Relaxed structures: Fm-3m Pt(111) on P-6m2 WN(10-10)

6 cells of Pt(111) on 5 of WN(10-10), with [10-1] along [1-210]; the film is strained by +2.2% and −0.1% in the plane and −1.2% along its normal. The learned potential PET-MAD placed the film on the substrate, for up to three pairs of terminations. DFT then relaxed up to 6 Å on each side of the interface, with the rest of the substrate held and the rest of the film rigid, and the same atoms of each slab alone.

The interface (N25Pt36W25), relaxed in r2SCAN+rVV10:
86
Lattice="2.8449 0 0 0 14.4388 0 0 0 38.4" pbc="T T F"
W 0 2.885 7.383
W 0 5.773 7.383
W 0 8.661 7.383
W 0 11.549 7.383
W 0 14.436 7.383
N 1.423 1.442 8.094
N 1.423 4.33 8.094
N 1.423 7.217 8.094
N 1.423 10.105 8.094
N 1.423 12.993 8.094
W 1.421 2.886 9.749
W 1.421 5.774 9.749
W 1.421 8.662 9.749
W 1.421 11.55 9.749
W 1.421 14.437 9.749
N 2.845 1.445 10.593
N 2.845 4.333 10.593
N 2.845 7.221 10.593
N 2.845 10.109 10.593
N 2.845 12.996 10.593
W 0 0 12.227
W 0 2.888 12.227
W 0 5.776 12.227
W 0 8.663 12.227
W 0 11.551 12.227
N 1.422 1.444 13.048
N 1.422 4.332 13.048
N 1.422 7.219 13.048
N 1.422 10.107 13.048
N 1.422 12.995 13.048
W 1.435 -0.001 14.699
W 1.415 2.895 14.707
W 1.414 8.652 14.707
W 1.432 11.548 14.7
W 1.407 5.772 14.76
N 0.013 1.451 15.463
N 2.824 4.339 15.529
N 2.824 7.206 15.526
N 0.011 10.092 15.461
N 0.005 12.989 15.453
W 0.011 2.854 17.142
W 0.018 8.68 17.139
W 0.015 11.554 17.119
W 0.017 14.423 17.119
W 2.779 5.768 17.281
N 1.48 1.379 17.785
N 1.38 4.228 17.85
N 1.383 7.308 17.845
N 1.48 10.156 17.78
N 1.417 12.987 17.774
Pt 2.144 0.959 19.737
Pt 2.167 10.507 19.739
Pt 0.997 3.451 19.794
Pt 0.879 8.083 19.788
Pt 0.852 12.946 19.76
Pt 2.522 5.763 19.928
Pt 0.867 1.78 22.02
Pt 2.43 8.96 22.041
Pt 0.863 11.381 22.017
Pt 2.324 13.809 22.007
Pt 2.351 4.151 22.141
Pt 1.011 6.574 22.168
Pt 0.916 0.125 24.262
Pt 2.329 2.503 24.306
Pt 0.932 4.931 24.343
Pt 2.387 7.38 24.34
Pt 0.977 9.784 24.273
Pt 2.354 12.178 24.265
Pt 2.359 0.921 26.521
Pt 0.936 3.328 26.521
Pt 2.359 5.734 26.521
Pt 0.936 8.141 26.521
Pt 2.359 10.547 26.521
Pt 0.936 12.954 26.521
Pt 0.939 1.713 28.739
Pt 2.362 4.12 28.739
Pt 0.939 6.526 28.739
Pt 2.362 8.933 28.739
Pt 0.939 11.339 28.739
Pt 2.362 13.746 28.739
Pt 0.942 0.101 30.999
Pt 2.365 2.508 30.999
Pt 0.942 4.914 30.999
Pt 2.365 7.321 30.999
Pt 0.942 9.727 30.999
Pt 2.365 12.134 30.999

The strained slab of Fm-3m Pt(111) alone (Pt36), relaxed in r2SCAN+rVV10:
36
Lattice="2.8449 0 0 0 14.4388 0 0 0 25.6" pbc="T T F"
Pt 2.362 0.93 7.234
Pt 0.94 3.337 7.235
Pt 2.362 5.743 7.235
Pt 0.94 8.149 7.235
Pt 2.362 10.556 7.234
Pt 0.939 12.962 7.234
Pt 0.94 1.706 9.493
Pt 2.363 4.113 9.493
Pt 0.941 6.519 9.493
Pt 2.363 8.926 9.493
Pt 0.94 11.332 9.493
Pt 2.362 13.739 9.493
Pt 0.941 0.087 11.699
Pt 2.363 2.493 11.698
Pt 0.941 4.9 11.698
Pt 2.364 7.306 11.699
Pt 0.941 9.713 11.698
Pt 2.364 12.119 11.699
Pt 2.365 0.892 13.909
Pt 0.943 3.298 13.909
Pt 2.365 5.705 13.909
Pt 0.943 8.111 13.909
Pt 2.365 10.517 13.909
Pt 0.943 12.924 13.909
Pt 0.946 1.683 16.128
Pt 2.368 4.09 16.128
Pt 0.946 6.496 16.128
Pt 2.368 8.903 16.128
Pt 0.946 11.309 16.128
Pt 2.368 13.716 16.128
Pt 0.949 0.072 18.387
Pt 2.371 2.478 18.387
Pt 0.949 4.884 18.387
Pt 2.371 7.291 18.387
Pt 0.949 9.697 18.387
Pt 2.371 12.104 18.387
